Relaxed structures from a DFT study of a recoiling C atom in SiC (F-43m); bonded to 4 Si, 184-atom cell at 0 K, 33° from pointing at a bonded neighbour, on a line that passes 0.5 Å from the C atom 3.0 Å ahead

They can include metastable forms, forms that only their symmetry keeps from distorting, and reference structures, such as a clean host or a free molecule. Many lattices were held, and may come from another functional. Learned potentials proposed many of the starting structures, and made any amorphous part.

A supercell after a recoil (92 C and 92 Si atoms), relaxed in r2SCAN:
184
Lattice="-10.8899 4.3559 6.5339 2.178 2.178 13.0678 0 13.0678 4.3559" pbc="T T T"
Si 0.013 2.09 2.374
C -3.257 3.196 3.204
C -1.092 5.386 3.223
Si -4.331 4.297 4.271
Si -2.181 6.478 4.303
Si -0.002 8.647 4.292
Si -2.232 2.122 4.352
Si -0.017 4.34 4.355
C -5.405 3.192 5.338
C -1.111 3.217 5.415
C -3.268 5.386 5.391
C -5.436 7.562 5.373
C -1.088 7.564 5.395
C -3.253 9.74 5.387
C -1.049 11.922 5.393
Si -6.492 4.31 6.35
Si -8.56 6.315 6.432
Si -0.024 2.128 6.502
Si -2.19 4.303 6.499
Si -4.361 6.473 6.477
Si -0.003 6.487 6.502
Si -6.54 8.626 6.475
Si -2.176 8.648 6.486
Si -4.356 10.812 6.478
Si 0.009 10.833 6.494
Si -2.173 12.997 6.494
C -9.008 4.588 7.27
C -7.617 11.885 7.548
C -5.43 14.07 7.549
C -3.282 3.21 7.581
C 1.084 3.209 7.577
C -5.468 5.374 7.552
C -1.089 5.384 7.586
C -7.637 7.516 7.574
C -3.267 7.553 7.574
C -5.448 9.715 7.569
C -1.085 9.732 7.579
C -3.265 11.896 7.573
C -1.188 14.077 7.677
Si -8.712 12.968 8.621
Si -6.515 15.16 8.626
Si -4.378 4.301 8.656
Si 0.006 4.291 8.672
Si -6.553 6.453 8.674
Si -2.178 6.466 8.671
Si -8.72 8.633 8.675
Si -4.36 8.633 8.666
Si 0 8.644 8.674
Si -6.534 10.81 8.657
Si -2.186 10.81 8.672
Si -4.358 12.992 8.661
Si -0.085 12.995 8.75
Si -9.162 4.731 9.001
C -9.8 11.906 9.74
C -5.447 11.904 9.748
C -7.612 14.045 9.689
C -1.071 3.195 9.765
C -7.66 5.45 9.83
C -3.268 5.373 9.755
C 1.111 5.362 9.761
C -5.449 7.544 9.756
C -1.08 7.544 9.764
C -7.62 9.726 9.753
C -3.272 9.721 9.758
C 1.081 9.729 9.768
C -1.137 11.892 9.808
C -3.308 14.088 9.783
C -9.8 7.647 9.857
Si -8.73 15.132 10.702
Si -2.168 4.279 10.844
Si 0.018 6.445 10.848
Si -4.356 6.459 10.846
Si -6.531 8.645 10.849
Si -2.175 8.632 10.845
Si -8.715 10.823 10.841
Si -4.362 10.821 10.841
Si -6.548 13.002 10.822
Si -4.381 15.195 10.842
Si -10.735 17.204 10.788
Si -6.574 4.312 10.855
Si -8.718 6.542 10.928
Si -0.015 10.808 10.858
Si -2.217 13.006 10.864
C -7.785 16.428 11.62
C -1.05 5.343 11.94
C -5.45 5.378 11.935
C -3.254 7.539 11.933
C 1.117 7.515 11.94
C -5.442 9.733 11.931
C -1.092 9.717 11.942
C -7.627 11.919 11.924
C -3.305 11.929 11.94
C 1.076 11.904 11.927
C -9.796 14.109 11.903
C -1.112 14.097 11.931
C -5.53 14.161 11.919
C 1.184 3.153 11.964
C -9.827 5.394 11.957
C -7.61 7.592 11.983
C -9.805 9.767 11.962
Si 0.062 4.242 13.036
Si -4.355 4.28 13.008
Si -2.151 6.442 13.012
Si -6.526 6.47 13.031
Si -4.346 8.639 13.013
Si 0.017 8.619 13.013
Si -8.715 8.672 13.043
Si -6.538 10.831 13.011
Si -2.191 10.827 13.013
Si -8.725 13.015 13.005
Si -4.405 13.044 13.01
Si -0.02 13 13.002
Si -2.186 15.189 13.025
Si -6.665 15.297 12.977
C 1.165 5.304 14.147
C -7.622 5.372 14.102
C -3.248 5.359 14.089
C -1.053 7.525 14.096
C -5.428 7.552 14.105
C -7.616 9.748 14.113
C -3.261 9.733 14.096
C 1.09 9.722 14.096
C -9.799 11.925 14.116
C -5.462 11.936 14.093
C -1.099 11.914 14.097
C -7.67 14.138 14.091
C -3.29 14.108 14.098
C 1.077 14.077 14.073
C -5.506 16.306 14.087
C -9.88 16.293 14.185
Si -2.162 4.275 15.182
Si 0.037 6.437 15.201
Si -8.714 6.462 15.181
Si -4.327 6.456 15.168
Si -6.522 8.647 15.179
Si -2.147 8.637 15.164
Si -8.707 10.823 15.2
Si -4.356 10.841 15.169
Si -0.004 10.818 15.18
Si -6.553 13.02 15.181
Si -2.186 13.01 15.182
Si -8.746 15.204 15.214
Si -4.39 15.193 15.175
Si 0.034 15.162 15.204
C -5.415 5.348 16.233
C -3.223 7.554 16.231
C -5.43 9.749 16.246
C -7.607 7.544 16.255
C -1.087 9.737 16.271
C -7.619 11.901 16.288
C -3.267 11.918 16.269
C 1.088 11.906 16.26
C -5.458 14.093 16.271
C -1.08 14.088 16.276
C -7.64 16.273 16.295
C -3.276 16.261 16.27
Si -6.499 6.436 17.292
Si -4.299 8.668 17.281
Si -8.677 8.613 17.373
Si -6.516 10.791 17.375
Si -2.17 10.834 17.359
Si -8.71 12.979 17.376
Si -4.362 12.997 17.358
Si 0.018 13.006 17.363
Si -6.543 15.171 17.366
Si -2.175 15.171 17.361
Si -8.728 17.359 17.382
C -5.339 7.56 18.291
C -7.623 14.067 18.448
C -3.264 14.078 18.448
C -5.44 16.249 18.444
C -7.576 9.643 18.497
C -5.443 11.896 18.452
C -1.073 16.249 18.454
Si -6.533 12.979 19.538
Si -8.716 15.151 19.524
Si -4.351 15.162 19.535
Si -6.528 17.332 19.524
Si -8.669 10.761 19.571
C -7.615 11.895 20.641
C -7.62 16.222 20.586
Si -8.729 17.302 21.638
Si -8.711 12.991 21.724
C -7.62 18.341 22.647

A supercell after a recoil (92 C and 92 Si atoms), relaxed in r2SCAN:
184
Lattice="-10.8899 4.3559 6.5339 2.178 2.178 13.0678 0 13.0678 4.3559" pbc="T T T"
Si -0.149 1.99 2.001
C -1.156 1 3.229
C -3.274 3.196 3.217
C -1.099 5.372 3.206
Si -2.198 2.102 4.314
Si -0.019 4.246 4.258
Si -4.346 4.277 4.303
Si -2.179 6.467 4.303
Si -0.003 8.657 4.306
C -1.101 3.191 5.385
C -7.584 5.399 5.382
C -3.268 5.38 5.391
C -5.444 7.555 5.388
C -1.092 7.56 5.389
C -3.284 9.727 5.394
C -1.164 11.894 5.423
C -5.316 3.175 5.474
Si -0.009 2.112 6.476
Si -6.505 4.267 6.453
Si -2.177 4.289 6.483
Si -4.356 6.469 6.48
Si -0.01 6.46 6.47
Si -6.526 8.647 6.482
Si -2.178 8.651 6.479
Si -4.369 10.812 6.486
Si -0.003 10.847 6.464
Si -2.234 12.982 6.501
Si -8.588 6.376 6.598
C -3.234 3.197 7.605
C 1.066 3.211 7.567
C -5.438 5.376 7.568
C -1.097 5.385 7.57
C -7.578 7.581 7.598
C -3.267 7.564 7.57
C -5.448 9.734 7.577
C -1.079 9.741 7.565
C -7.633 11.909 7.577
C -3.276 11.872 7.588
C -5.395 14.026 7.584
Si -8.585 4.406 8.539
Si -8.726 8.626 8.646
Si -0.01 13.012 8.625
Si -4.353 4.29 8.663
Si -0.012 4.301 8.667
Si -6.497 6.484 8.674
Si -2.184 6.477 8.66
Si -4.35 8.653 8.664
Si -0.003 8.65 8.651
Si -6.546 10.813 8.665
Si -2.166 10.81 8.662
Si -4.325 12.942 8.682
Si -8.71 12.997 8.671
Si -6.285 14.922 8.923
C -3.276 5.388 9.749
C -9.835 7.466 9.65
C -1.099 7.572 9.748
C -7.645 9.726 9.746
C 1.094 9.755 9.723
C -1.074 11.907 9.738
C -1.1 3.209 9.758
C -7.575 5.398 9.764
C 1.056 5.408 9.765
C -5.429 7.572 9.761
C -3.262 9.736 9.755
C -9.813 11.916 9.75
C -5.451 11.892 9.766
C -7.626 13.985 9.847
C -3.259 14.064 9.768
Si -6.522 4.292 10.841
Si -2.198 4.296 10.837
Si -8.728 6.457 10.802
Si -4.354 6.478 10.845
Si -0.023 6.486 10.839
Si -6.546 8.652 10.832
Si -2.18 8.652 10.842
Si -8.728 10.813 10.838
Si -4.353 10.817 10.844
Si 0.006 10.824 10.834
Si -2.159 12.986 10.844
Si -8.712 15.213 10.836
Si -6.533 12.933 10.908
Si -4.288 15.151 10.906
C 1.006 3.233 11.921
C -9.826 5.383 11.898
C -5.445 5.387 11.934
C -1.129 5.4 11.919
C -7.653 7.564 11.9
C -3.276 7.572 11.934
C 1.085 7.561 11.927
C -9.823 9.708 11.899
C -5.46 9.749 11.918
C -1.083 9.737 11.929
C -3.258 11.902 11.934
C 1.088 11.919 11.928
C -9.803 14.105 11.924
C -1.084 14.087 11.933
C -7.571 16.248 11.902
C -7.643 11.877 11.964
C -5.427 14.063 11.951
Si -4.365 4.293 13.018
Si -0.064 4.313 13.005
Si -6.563 6.485 12.989
Si -2.191 6.483 13.016
Si -8.733 8.644 13.008
Si -4.371 8.677 12.996
Si 0.002 8.65 13.02
Si -6.55 10.806 13.038
Si -2.174 10.82 13.025
Si -8.726 13.003 13.017
Si -4.347 12.982 13.036
Si 0.002 13.004 13.025
Si -6.519 15.165 13.02
Si -2.165 15.175 13.036
C -9.785 16.357 14.011
C -7.692 5.406 14.051
C -3.275 5.377 14.11
C 1.021 5.401 14.084
C -5.481 7.614 14.054
C -1.102 7.568 14.105
C -7.65 9.731 14.113
C -3.277 9.737 14.11
C 1.089 9.743 14.111
C -9.811 11.909 14.1
C -5.454 11.902 14.117
C -1.089 11.912 14.112
C -7.627 14.087 14.103
C -3.265 14.083 14.115
C 1.075 14.106 14.116
C -5.441 16.264 14.107
Si -4.37 6.54 15.081
Si -8.71 15.218 15.15
Si -2.19 4.289 15.21
Si -8.737 6.498 15.207
Si -0.024 6.475 15.194
Si -2.187 8.646 15.194
Si 2.172 8.645 15.196
Si -6.574 8.651 15.212
Si -8.733 10.823 15.203
Si -4.37 10.817 15.204
Si -0.001 10.828 15.2
Si -6.545 12.988 15.207
Si -2.186 12.994 15.203
Si -4.36 15.173 15.197
Si -0.027 15.185 15.198
C -5.744 5.669 15.972
C -3.286 7.534 16.273
C -7.708 7.625 16.316
C -5.46 9.727 16.291
C -1.094 9.733 16.283
C -7.632 11.89 16.31
C -3.278 11.906 16.289
C 1.08 11.922 16.291
C -5.454 14.085 16.286
C -1.108 14.088 16.288
C -7.628 16.279 16.274
C -3.282 16.268 16.286
C -5.291 5.189 17.172
Si -8.748 17.367 17.339
Si -6.606 6.534 17.426
Si -4.36 8.649 17.365
Si -8.767 8.672 17.406
Si -6.543 10.78 17.417
Si -2.184 10.818 17.373
Si -8.718 13.01 17.371
Si -4.369 12.993 17.377
Si -0.027 12.996 17.375
Si -6.545 15.175 17.367
Si -2.199 15.176 17.375
Si 2.005 15.3 17.495
C -5.455 11.904 18.471
C -7.629 14.1 18.471
C -3.283 14.086 18.466
C -5.453 16.269 18.467
C -1.122 16.269 18.467
C -7.628 9.658 18.558
Si -6.619 17.368 19.442
Si -8.726 10.811 19.565
Si -6.545 12.997 19.554
Si -8.713 15.199 19.566
Si -4.368 15.17 19.564
C -7.635 11.909 20.641
C -7.611 16.321 20.666
Si -8.733 17.418 21.778
C -7.699 18.552 22.928
